Relaxed surfaces of KAg5Cd7 (Imm2)

Miller indices refer to the conventional cell with roughly a = 5.7 Å, b = 10.1 Å, c = 10.0 Å. A slab's termination, or an adsorbate's site, needn't be the most stable one. Unless it was free, the lattice is the bulk crystal's, which may come from another functional.

A (011) slab with N2 added as an adsorbate (Ag5Cd7KN2), relaxed in RPBE with the first 7 atoms held:
15
Lattice="5.8729 0 0 2.9364 7.1962 0 0 0 21.2758" pbc="T T F"
K 5.873 0.201 6.216
Ag 4.409 3.711 6.664
Ag 7.336 3.711 6.664
Cd 5.873 5.831 8.038
Ag 2.936 1.746 8.162
Cd 5.873 2.602 9.028
Cd 2.936 4.761 8.992
Ag 1.445 0.069 10.087
Ag 4.428 0.067 10.088
Cd 2.941 2.097 11.572
Cd 4.452 4.781 11.722
Cd 7.325 4.789 11.741
Cd 5.878 1.819 12.067
N 6.499 6.774 15.999
N 2.648 0.177 16.171
